Relaxed point defects in Hf4TaN4 (I4/m)

Each is one defect in a periodic cell, named by the atoms that it adds and removes. Nearby atoms may have rearranged, and its site needn't be the most stable one. Unless it was free, the lattice is the bulk crystal's, which may come from another functional.

One interstitial N atom (Hf32N33Ta8), relaxed in r2SCAN with the lattice free:
73
Lattice="-7.0374 7.0374 0 7.0374 7.0374 0 0 -7.0374 -9.0964" pbc="T T T"
Hf 1.428 -4.199 -9.09
Hf -1.423 -2.819 -9.093
Hf -4.198 -1.43 -9.09
Hf 2.817 -1.425 -9.093
Ta 0 -0.002 -9.091
Hf -2.818 1.421 -9.093
Hf 4.197 1.426 -9.09
Hf 1.423 2.816 -9.093
Hf -1.428 4.196 -9.09
Ta 0 7.036 -9.024
N -1.409 -2.836 -6.833
Hf 0.684 -2.093 -6.815
N 2.834 -1.41 -6.833
Hf -2.091 -0.686 -6.815
Hf -4.947 0.682 -6.84
Hf 2.091 0.682 -6.815
N -2.834 1.407 -6.833
N 4.203 1.407 -6.822
Hf -0.684 2.089 -6.815
Hf 6.353 2.089 -6.84
N -5.629 2.832 -6.822
N 1.408 2.832 -6.833
Ta -3.519 3.517 -6.828
Ta 3.519 3.517 -6.828
N -1.409 4.201 -6.822
Hf 0.684 4.945 -6.84
N 2.834 5.627 -6.822
Hf -2.091 6.351 -6.84
Ta 0 -0.002 -4.631
Hf -2.84 1.426 -4.565
Hf 4.22 1.421 -4.562
Hf -5.614 2.816 -4.562
Hf 1.428 2.838 -4.565
Hf -1.423 4.218 -4.562
Hf 5.609 4.196 -4.565
N 0.686 4.921 -4.555
Hf -4.198 5.608 -4.565
Hf 2.817 5.612 -4.562
N -2.115 6.349 -4.555
Ta 0 7.036 -4.565
N 2.115 7.722 -4.555
N -0.686 9.15 -4.555
N 0.689 -2.122 -4.518
N -2.121 -0.691 -4.518
N 2.12 0.687 -4.518
N -0.689 2.119 -4.518
N 0 -0.002 -2.279
Hf 2.127 0.709 -2.279
N -2.809 1.379 -2.279
Hf -0.711 2.125 -2.279
N 1.381 2.807 -2.279
Ta -3.519 3.517 -2.279
Ta 3.519 3.517 -2.279
N -1.401 4.227 -2.279
N 5.656 4.227 -2.279
Hf -6.327 4.908 -2.279
Hf 0.696 4.943 -2.279
N 2.809 5.634 -2.279
N -4.229 5.655 -2.279
Hf -2.093 6.34 -2.279
Hf 4.91 6.325 -2.279
Hf 2.093 7.732 -2.279
N -2.809 8.437 -2.279
Hf -0.696 9.128 -2.279
N 1.401 9.844 -2.279
N -0.689 2.119 -0.041
N 0.686 4.921 -0.004
N -2.115 6.349 -0.004
N 4.917 6.347 -0.041
N -4.917 7.724 -0.041
N 2.115 7.722 -0.004
N -0.686 9.15 -0.004
N 0.689 11.953 -0.041
